Relaxed structures: F-43m ZnSe(110) on R-3c IrF3(10-14)

3 cells of ZnSe(110) on 2 of IrF3(10-14), with [1-1-2] along [20-2-1]; the film is strained by +4.7% and +0.0% in the plane and −1.5% along its normal. The learned potential PET-MAD placed the film on the substrate, for up to three pairs of terminations. DFT then relaxed up to 6 Å on each side of the interface, with the rest of the substrate held and the rest of the film rigid, and the same atoms of each slab alone.

The interface (84 F, 28 Ir, 30 Se and 30 Zn atoms), relaxed in r2SCAN+rVV10:
172
Lattice="0 7.2403 0 -9.7763 0 0 0 0 51.2" pbc="T T F"
F -8.953 5.048 6.717
F -4.065 5.048 6.717
F -6.319 6.458 7.411
F -1.43 6.458 7.411
F -8.917 0.142 8.315
F -4.029 0.142 8.315
F -5.797 3.789 8.278
F -0.908 3.789 8.278
Ir -4.899 5.587 8.326
Ir -0.011 5.587 8.326
Ir -4.927 1.953 8.364
Ir -0.039 1.953 8.364
F -6.654 1.358 9.145
F -1.766 1.358 9.145
F -8.162 4.792 9.268
F -3.273 4.792 9.268
F -8.974 2.412 10.127
F -4.086 2.412 10.127
F -5.756 6.077 10.119
F -0.868 6.077 10.119
Ir -7.348 1.655 11.017
Ir -2.46 1.655 11.017
F -6.47 3.461 11.027
F -1.581 3.461 11.027
Ir -7.345 5.265 11.03
Ir -2.457 5.265 11.03
F -8.217 7.078 11.021
F -3.328 7.078 11.021
F -5.692 0.905 11.893
F -0.804 0.905 11.893
F -8.981 4.486 11.902
F -4.093 4.486 11.902
F -8.122 2.024 12.842
F -3.234 2.024 12.842
F -6.543 5.644 12.842
F -1.655 5.644 12.842
Ir -4.888 1.28 13.698
Ir 0 1.28 13.698
F -5.753 3.09 13.698
F -0.865 3.09 13.698
Ir -4.888 4.9 13.698
Ir 0 4.9 13.698
F -8.911 6.71 13.698
F -4.023 6.71 13.698
F -6.543 0.536 14.554
F -1.655 0.536 14.554
F -8.122 4.156 14.554
F -3.234 4.156 14.554
F -8.987 1.704 15.493
F -4.099 1.704 15.493
F -5.678 5.324 15.493
F -0.789 5.324 15.493
Ir -7.332 0.96 16.349
Ir -2.444 0.96 16.349
F -6.467 2.77 16.349
F -1.579 2.77 16.349
Ir -7.332 4.58 16.349
Ir -2.444 4.58 16.349
F -8.197 6.39 16.349
F -3.309 6.39 16.349
F -5.678 0.216 17.206
F -0.789 0.216 17.206
F -8.987 3.836 17.206
F -4.099 3.836 17.206
F -8.122 1.384 18.144
F -3.234 1.384 18.144
F -6.543 5.004 18.144
F -1.655 5.004 18.144
Ir -4.888 0.64 19.001
Ir 0 0.64 19.001
F -5.753 2.45 19.001
F -0.865 2.45 19.001
Ir -4.888 4.26 19.001
Ir 0 4.26 19.001
F -8.911 6.07 19.001
F -4.023 6.07 19.001
F -8.122 3.516 19.857
F -3.234 3.516 19.857
F -6.543 7.136 19.857
F -1.655 7.136 19.857
F -4.104 1.02 20.807
F -8.963 1.06 20.778
F -0.75 4.635 20.823
F -5.729 4.713 20.773
Ir -7.314 0.308 21.629
F -6.471 2.128 21.604
F -8.207 5.753 21.631
Ir -2.47 0.271 21.715
F -1.587 2.075 21.718
Ir -7.364 3.931 21.65
Ir -2.418 3.899 21.667
F -3.307 5.697 21.691
F -4.155 3.279 22.44
F -8.987 3.123 22.509
F -5.731 6.783 22.601
F -0.853 6.834 22.679
F -8.104 0.788 23.374
F -3.329 0.601 23.517
F -1.542 4.229 23.457
F -6.645 4.362 23.475
F -5.85 1.862 24.132
F -8.852 5.165 24.067
Ir -4.948 3.654 24.236
Ir -9.716 3.404 24.419
Ir -9.457 7.026 24.424
Ir -5.108 0.026 24.502
F -0.642 1.541 24.639
F -4.184 5.473 24.597
F -3.206 3.03 24.924
F -8.059 2.774 25.3
F -1.355 6.329 25.286
Se -7.333 6.868 25.86
F -5.728 3.708 26.097
Zn -6.715 1.904 26.464
Se -4.332 0.829 26.733
Se -0.75 3.711 26.687
Zn -3.135 2.97 26.833
Zn -0.113 6.039 26.8
Zn -3.188 6.979 28.535
Zn -9.684 2.445 28.564
Se -3.886 4.613 28.568
Se -0.727 0.08 28.686
Se -7.281 2.473 28.756
Zn -6.234 4.6 28.914
Se -3.919 1.112 30.528
Zn -6.353 1.142 30.586
Zn -3.15 3.492 30.61
Se -0.708 3.615 30.586
Zn -9.697 5.964 30.571
Se -7.22 6.055 30.553
Zn -9.665 2.35 32.532
Se -7.207 2.387 32.532
Zn -6.407 4.764 32.532
Se -3.948 4.801 32.532
Zn -3.148 7.177 32.532
Se -0.69 7.214 32.532
Zn -6.407 1.144 34.497
Se -3.948 1.181 34.497
Zn -3.148 3.557 34.497
Se -0.69 3.594 34.497
Zn -9.665 5.97 34.497
Se -7.207 6.008 34.497
Zn -9.665 2.35 36.463
Se -7.207 2.387 36.463
Zn -6.407 4.764 36.463
Se -3.948 4.801 36.463
Zn -3.148 7.177 36.463
Se -0.69 7.214 36.463
Zn -6.407 1.144 38.429
Se -3.948 1.181 38.429
Zn -3.148 3.557 38.429
Se -0.69 3.594 38.429
Zn -9.665 5.97 38.429
Se -7.207 6.008 38.429
Zn -9.66 2.341 40.37
Se -7.197 2.375 40.406
Zn -6.401 4.755 40.37
Se -3.938 4.789 40.406
Zn -3.143 7.168 40.37
Se -0.679 7.202 40.406
Zn -6.402 1.147 42.424
Se -3.945 1.181 42.351
Zn -3.143 3.56 42.424
Se -0.686 3.595 42.351
Zn -9.661 5.973 42.424
Se -7.204 6.008 42.351
Zn -9.447 1.987 43.823
Zn -6.188 4.401 43.823
Zn -2.93 6.814 43.823
Se -7.156 2.296 44.435
Se -3.897 4.71 44.435
Se -0.638 7.123 44.435

The strained slab of F-43m ZnSe(110) alone (30 Se and 30 Zn atoms), relaxed in r2SCAN+rVV10:
60
Lattice="0 7.2403 0 -9.7763 0 0 0 0 32" pbc="T T F"
Se -3.908 1.07 7.047
Se -0.649 3.483 7.047
Se -7.166 5.897 7.047
Zn -6.199 0.761 7.66
Zn -2.941 3.175 7.66
Zn -9.458 5.588 7.66
Zn -9.672 2.334 9.059
Se -7.217 2.37 9.132
Zn -6.414 4.748 9.059
Se -3.958 4.783 9.132
Zn -3.155 7.161 9.059
Se -0.699 7.197 9.132
Zn -6.414 1.116 11.109
Se -3.952 1.152 11.076
Zn -3.155 3.529 11.109
Se -0.693 3.566 11.076
Zn -9.672 5.943 11.109
Se -7.211 5.979 11.076
Zn -9.677 2.334 13.049
Se -7.219 2.372 13.05
Zn -6.418 4.748 13.049
Se -3.96 4.785 13.05
Zn -3.16 7.161 13.049
Se -0.702 7.198 13.05
Zn -6.418 1.128 15.015
Se -3.96 1.165 15.015
Zn -3.16 3.541 15.015
Se -0.702 3.578 15.015
Zn -9.677 5.955 15.015
Se -7.219 5.992 15.015
Zn -9.677 2.334 16.981
Se -7.219 2.372 16.981
Zn -6.418 4.748 16.981
Se -3.96 4.785 16.981
Zn -3.16 7.161 16.981
Se -0.702 7.198 16.981
Zn -6.418 1.128 18.947
Se -3.96 1.165 18.947
Zn -3.16 3.541 18.947
Se -0.702 3.578 18.947
Zn -9.677 5.955 18.947
Se -7.219 5.992 18.947
Zn -9.672 2.325 20.888
Se -7.209 2.359 20.924
Zn -6.413 4.739 20.888
Se -3.95 4.773 20.924
Zn -3.154 7.152 20.888
Se -0.691 7.186 20.924
Zn -6.414 1.131 22.942
Se -3.957 1.165 22.869
Zn -3.155 3.544 22.942
Se -0.698 3.579 22.869
Zn -9.673 5.958 22.942
Se -7.215 5.992 22.869
Zn -9.459 1.972 24.341
Zn -6.2 4.385 24.341
Zn -2.942 6.798 24.341
Se -7.168 2.28 24.953
Se -3.909 4.694 24.953
Se -0.65 7.107 24.953

The interface (84 F, 28 Ir, 30 Se and 30 Zn atoms), relaxed in r2SCAN+rVV10:
172
Lattice="0 7.2403 0 -9.7763 0 0 0 0 50.4" pbc="T T F"
F -8.506 2.891 6.568
F -3.617 2.891 6.568
F -6.16 6.505 6.561
F -1.272 6.505 6.561
F -8.888 0.326 7.692
F -4 0.326 7.692
F -5.779 3.947 7.688
F -0.89 3.947 7.688
Ir -9.764 2.15 7.785
Ir -4.876 2.15 7.785
Ir -4.904 5.771 7.784
Ir -0.016 5.771 7.784
F -6.497 1.281 8.714
F -1.608 1.281 8.714
F -8.173 4.904 8.717
F -3.285 4.904 8.717
F -9.017 2.381 9.614
F -4.128 2.381 9.614
F -5.651 6.006 9.611
F -0.763 6.006 9.611
Ir -7.339 1.646 10.489
Ir -2.451 1.646 10.489
F -6.468 3.455 10.477
F -1.58 3.455 10.477
Ir -7.327 5.267 10.489
Ir -2.439 5.267 10.489
F -8.199 7.075 10.474
F -3.311 7.075 10.474
F -5.692 0.902 11.368
F -0.804 0.902 11.368
F -8.973 4.521 11.367
F -4.085 4.521 11.367
F -8.122 2.024 12.315
F -3.234 2.024 12.315
F -6.543 5.644 12.315
F -1.655 5.644 12.315
Ir -4.888 1.28 13.171
Ir 0 1.28 13.171
F -5.753 3.09 13.171
F -0.865 3.09 13.171
Ir -4.888 4.9 13.171
Ir 0 4.9 13.171
F -8.911 6.71 13.171
F -4.023 6.71 13.171
F -6.543 0.536 14.028
F -1.655 0.536 14.028
F -8.122 4.156 14.028
F -3.234 4.156 14.028
F -8.987 1.704 14.966
F -4.099 1.704 14.966
F -5.678 5.324 14.966
F -0.789 5.324 14.966
Ir -7.332 0.96 15.823
Ir -2.444 0.96 15.823
F -6.467 2.77 15.823
F -1.579 2.77 15.823
Ir -7.332 4.58 15.823
Ir -2.444 4.58 15.823
F -8.197 6.39 15.823
F -3.309 6.39 15.823
F -5.678 0.216 16.679
F -0.789 0.216 16.679
F -8.987 3.836 16.679
F -4.099 3.836 16.679
F -8.122 1.384 17.618
F -3.234 1.384 17.618
F -6.543 5.004 17.618
F -1.655 5.004 17.618
Ir -4.888 0.64 18.474
Ir 0 0.64 18.474
F -5.753 2.45 18.474
F -0.865 2.45 18.474
Ir -4.888 4.26 18.474
Ir 0 4.26 18.474
F -8.911 6.07 18.474
F -4.023 6.07 18.474
F -8.122 3.516 19.331
F -3.234 3.516 19.331
F -6.543 7.136 19.331
F -1.655 7.136 19.331
F -3.999 1.045 20.221
F -9.039 1.055 20.292
F -5.658 4.631 20.279
F -0.846 4.671 20.255
Ir -7.328 0.386 21.101
F -6.474 2.191 21.086
Ir -7.369 3.983 21.119
F -3.28 5.669 21.083
Ir -2.418 0.234 21.188
F -1.563 2.053 21.163
Ir -2.44 3.858 21.159
F -8.204 5.814 21.181
F -5.557 7.035 21.8
F -3.997 2.919 21.991
F -9.022 3.496 22.105
F -0.83 6.824 22.223
F -8.119 0.963 22.838
F -6.567 4.222 22.895
F -3.193 0.41 23.049
F -1.739 4.3 22.989
F -4.186 5.068 23.366
F -0.763 2.07 23.631
Ir -5.013 3.263 23.688
Ir -4.962 6.867 23.757
Ir -9.674 0.335 23.958
F -5.788 1.461 24.018
Ir -0.046 3.869 24.018
F -6.776 6.255 24.117
F -9.053 5.704 24.291
F -3.497 2.425 24.651
F -8.099 3.645 25.043
F -1.478 7.141 25.096
Zn -7.387 5.655 25.921
Se -4.749 6.096 26.048
Se -8.389 0.753 26.07
Se -1.242 3.689 26.121
Zn -3.665 3.883 26.067
Zn -0.941 1.288 26.492
Zn -7.347 2.36 27.715
Se -4.83 2.473 27.811
Zn -4.08 0.135 28.027
Se -8 4.708 28.064
Zn -0.628 4.944 28.106
Se -1.679 7.168 28.279
Se -8.031 1.19 29.858
Zn -4.081 3.623 29.892
Se -1.595 3.599 29.937
Se -4.84 6.015 29.939
Zn -0.699 1.289 30.033
Zn -7.268 6.068 29.968
Zn -4.023 0.009 31.899
Zn -7.282 2.422 31.899
Se -4.824 2.385 31.899
Se -8.083 4.798 31.899
Zn -0.764 4.835 31.899
Se -1.565 7.212 31.899
Se -8.083 1.178 33.865
Zn -0.764 1.215 33.865
Zn -4.023 3.629 33.865
Se -1.565 3.592 33.865
Zn -7.282 6.042 33.865
Se -4.824 6.005 33.865
Zn -4.023 0.009 35.831
Zn -7.282 2.422 35.831
Se -4.824 2.385 35.831
Se -8.083 4.798 35.831
Zn -0.764 4.835 35.831
Se -1.565 7.212 35.831
Se -8.083 1.178 37.797
Zn -0.764 1.215 37.797
Zn -4.023 3.629 37.797
Se -1.565 3.592 37.797
Zn -7.282 6.042 37.797
Se -4.824 6.005 37.797
Zn -4.018 0.018 39.738
Zn -7.277 2.431 39.738
Zn -0.759 4.845 39.738
Se -4.814 2.397 39.773
Se -8.072 4.811 39.773
Se -1.555 7.224 39.773
Se -8.079 1.178 41.718
Se -1.562 3.591 41.718
Se -4.82 6.005 41.718
Zn -0.76 1.212 41.792
Zn -4.019 3.626 41.792
Zn -7.278 6.039 41.792
Zn -3.805 0.372 43.19
Zn -7.064 2.785 43.19
Zn -0.546 5.198 43.19
Se -1.514 0.063 43.803
Se -4.772 2.476 43.803
Se -8.031 4.89 43.803

The interface (84 F, 28 Ir, 30 Se and 30 Zn atoms), relaxed in r2SCAN+rVV10:
172
Lattice="0 7.2403 0 -9.7763 0 0 0 0 51.2" pbc="T T F"
F -5.306 1.744 6.572
F -0.418 1.744 6.572
F -9.393 5.361 6.569
F -4.505 5.361 6.569
F -8.884 0.145 8.345
F -3.996 0.145 8.345
Ir -4.893 1.946 8.392
Ir -0.004 1.946 8.392
F -5.795 3.764 8.354
F -0.907 3.764 8.354
Ir -4.896 5.565 8.393
Ir -0.008 5.565 8.393
F -6.483 1.272 9.398
F -1.594 1.272 9.398
F -8.18 4.901 9.398
F -3.292 4.901 9.398
F -8.977 2.373 10.272
F -4.088 2.373 10.272
F -5.688 5.992 10.274
F -0.8 5.992 10.274
Ir -7.327 1.666 11.183
Ir -2.438 1.666 11.183
F -6.47 3.479 11.171
F -1.582 3.479 11.171
Ir -7.34 5.286 11.184
Ir -2.452 5.286 11.184
F -8.196 7.099 11.169
F -3.308 7.099 11.169
F -5.685 0.898 12.054
F -0.797 0.898 12.054
F -8.981 4.516 12.053
F -4.093 4.516 12.053
F -8.122 2.024 12.997
F -3.234 2.024 12.997
F -6.543 5.644 12.997
F -1.655 5.644 12.997
Ir -4.888 1.28 13.854
Ir 0 1.28 13.854
F -5.753 3.09 13.854
F -0.865 3.09 13.854
Ir -4.888 4.9 13.854
Ir 0 4.9 13.854
F -8.911 6.71 13.854
F -4.023 6.71 13.854
F -6.543 0.536 14.71
F -1.655 0.536 14.71
F -8.122 4.156 14.71
F -3.234 4.156 14.71
F -8.987 1.704 15.649
F -4.099 1.704 15.649
F -5.678 5.324 15.649
F -0.789 5.324 15.649
Ir -7.332 0.96 16.505
Ir -2.444 0.96 16.505
F -6.467 2.77 16.505
F -1.579 2.77 16.505
Ir -7.332 4.58 16.505
Ir -2.444 4.58 16.505
F -8.197 6.39 16.505
F -3.309 6.39 16.505
F -5.678 0.216 17.361
F -0.789 0.216 17.361
F -8.987 3.836 17.361
F -4.099 3.836 17.361
F -8.122 1.384 18.3
F -3.234 1.384 18.3
F -6.543 5.004 18.3
F -1.655 5.004 18.3
Ir -4.888 0.64 19.156
Ir 0 0.64 19.156
F -5.753 2.45 19.156
F -0.865 2.45 19.156
Ir -4.888 4.26 19.156
Ir 0 4.26 19.156
F -8.911 6.07 19.156
F -4.023 6.07 19.156
F -8.122 3.516 20.013
F -3.234 3.516 20.013
F -6.543 7.136 20.013
F -1.655 7.136 20.013
F -8.97 1.018 20.938
F -4.094 1.107 20.918
F -5.71 4.685 20.941
F -0.769 4.677 20.948
Ir -2.456 0.344 21.779
F -1.566 2.133 21.782
Ir -2.414 3.943 21.827
Ir -7.372 3.971 21.81
F -8.223 5.781 21.785
F -3.312 5.758 21.825
Ir -7.34 0.336 21.889
F -6.493 2.163 21.906
F -9.019 3.235 22.674
F -4.072 3.366 22.775
F -0.953 6.805 22.836
F -5.809 7.076 23.129
F -3.261 1.039 23.393
F -6.562 4.558 23.523
F -8.298 0.654 23.619
F -1.57 4.143 23.633
F -8.923 5.23 24.363
Ir -4.845 4.183 24.463
F -3.917 6.019 24.532
F -5.678 2.401 24.676
Ir -9.593 3.4 24.689
Ir -0.073 6.968 24.664
Ir -4.715 0.642 24.753
F -0.765 1.603 24.861
F -3.403 3.864 25.834
F -3.265 1.334 25.856
F -5.76 4.912 26.025
F -8.562 6.94 26.138
Se -1.62 6.139 26.522
Zn -1.494 3.676 26.588
Se -8.424 3.244 26.658
Se -5.555 0.511 27.007
Zn -4.092 5.701 26.981
Zn -7.857 1.05 27.305
Zn -4.333 2.052 28.478
Se -1.883 2.273 28.588
Zn -7.472 4.708 28.699
Zn -1.081 7.141 28.657
Se -5.053 4.429 28.845
Se -8.478 6.902 29.118
Se -8.397 3.379 30.622
Zn -1.117 3.43 30.636
Se -1.893 5.824 30.626
Se -5.072 0.949 30.654
Zn -4.33 5.826 30.733
Zn -7.493 1.085 30.827
Zn -4.329 2.191 32.645
Se -1.871 2.154 32.645
Zn -7.588 4.605 32.645
Se -5.13 4.568 32.645
Se -8.388 6.981 32.645
Zn -1.07 7.018 32.645
Se -5.13 0.948 34.611
Zn -7.588 0.985 34.611
Se -8.388 3.361 34.611
Zn -1.07 3.398 34.611
Zn -4.329 5.811 34.611
Se -1.871 5.774 34.611
Zn -4.329 2.191 36.577
Se -1.871 2.154 36.577
Zn -7.588 4.605 36.577
Se -5.13 4.568 36.577
Se -8.388 6.981 36.577
Zn -1.07 7.018 36.577
Se -5.13 0.948 38.543
Zn -7.588 0.985 38.543
Se -8.388 3.361 38.543
Zn -1.07 3.398 38.543
Zn -4.329 5.811 38.543
Se -1.871 5.774 38.543
Zn -4.324 2.201 40.484
Se -1.861 2.167 40.52
Zn -7.582 4.614 40.484
Se -5.119 4.58 40.52
Se -8.378 6.993 40.52
Zn -1.065 7.027 40.484
Se -5.126 0.947 42.465
Zn -7.583 0.982 42.538
Se -8.385 3.36 42.465
Zn -1.066 3.395 42.538
Zn -4.325 5.808 42.538
Se -1.867 5.774 42.465
Zn -0.852 0.141 43.937
Zn -4.111 2.554 43.937
Zn -7.37 4.968 43.937
Se -1.819 2.246 44.549
Se -5.078 4.659 44.549
Se -8.337 7.072 44.549

The slab of R-3c IrF3(10-14) alone (84 F and 28 Ir atoms), relaxed in r2SCAN+rVV10:
112
Lattice="0 7.2403 0 -9.7763 0 0 0 0 33.6" pbc="T T F"
F -5.306 1.744 6.857
F -0.418 1.744 6.857
F -9.393 5.361 6.854
F -4.505 5.361 6.854
F -8.884 0.145 8.63
F -3.996 0.145 8.63
F -5.795 3.764 8.64
F -0.907 3.764 8.64
Ir -4.893 1.946 8.677
Ir -0.004 1.946 8.677
Ir -4.896 5.565 8.679
Ir -0.008 5.565 8.679
F -6.483 1.272 9.684
F -1.594 1.272 9.684
F -8.18 4.901 9.683
F -3.292 4.901 9.683
F -8.977 2.373 10.557
F -4.088 2.373 10.557
F -5.688 5.992 10.559
F -0.8 5.992 10.559
Ir -7.327 1.666 11.469
Ir -2.438 1.666 11.469
F -6.47 3.479 11.456
F -1.582 3.479 11.456
Ir -7.34 5.286 11.469
Ir -2.452 5.286 11.469
F -8.196 7.099 11.455
F -3.308 7.099 11.455
F -5.685 0.898 12.339
F -0.797 0.898 12.339
F -8.981 4.516 12.339
F -4.093 4.516 12.339
F -8.122 2.024 13.283
F -3.234 2.024 13.283
F -6.543 5.644 13.283
F -1.655 5.644 13.283
Ir -4.888 1.28 14.139
Ir 0 1.28 14.139
F -5.753 3.09 14.139
F -0.865 3.09 14.139
Ir -4.888 4.9 14.139
Ir 0 4.9 14.139
F -8.911 6.71 14.139
F -4.023 6.71 14.139
F -6.543 0.536 14.995
F -1.655 0.536 14.995
F -8.122 4.156 14.995
F -3.234 4.156 14.995
F -8.987 1.704 15.934
F -4.099 1.704 15.934
F -5.678 5.324 15.934
F -0.789 5.324 15.934
Ir -7.332 0.96 16.79
Ir -2.444 0.96 16.79
F -6.467 2.77 16.79
F -1.579 2.77 16.79
Ir -7.332 4.58 16.79
Ir -2.444 4.58 16.79
F -8.197 6.39 16.79
F -3.309 6.39 16.79
F -5.678 0.216 17.647
F -0.789 0.216 17.647
F -8.987 3.836 17.647
F -4.099 3.836 17.647
F -8.122 1.384 18.585
F -3.234 1.384 18.585
F -6.543 5.004 18.585
F -1.655 5.004 18.585
Ir -4.888 0.64 19.442
Ir 0 0.64 19.442
F -5.753 2.45 19.442
F -0.865 2.45 19.442
Ir -4.888 4.26 19.442
Ir 0 4.26 19.442
F -8.911 6.07 19.442
F -4.023 6.07 19.442
F -8.122 3.516 20.298
F -3.234 3.516 20.298
F -6.543 7.136 20.298
F -1.655 7.136 20.298
F -8.974 1.049 21.23
F -4.107 1.048 21.239
F -5.709 4.686 21.223
F -0.801 4.654 21.249
Ir -7.338 0.303 22.111
Ir -2.47 0.298 22.097
F -6.48 2.118 22.09
F -1.621 2.117 22.116
Ir -7.349 3.929 22.11
Ir -2.484 3.926 22.113
F -8.211 5.736 22.119
F -3.342 5.732 22.093
F -0.74 6.891 22.9
F -8.939 3.123 22.998
F -4.122 3.206 22.987
F -5.615 6.907 22.958
F -3.361 0.633 23.84
F -8.253 0.647 23.862
F -6.597 4.39 23.892
F -1.751 4.351 23.916
F -1.024 1.648 24.791
F -5.89 1.78 24.761
Ir -0.147 3.458 24.753
Ir -4.974 3.572 24.817
F -9.046 5.271 24.814
Ir -0.159 7.071 24.779
Ir -5.04 7.198 24.836
F -4.14 5.395 24.924
F -3.451 2.835 25.675
F -1.275 6.508 26.172
F -5.915 3.849 26.422
F -6.061 6.859 26.355
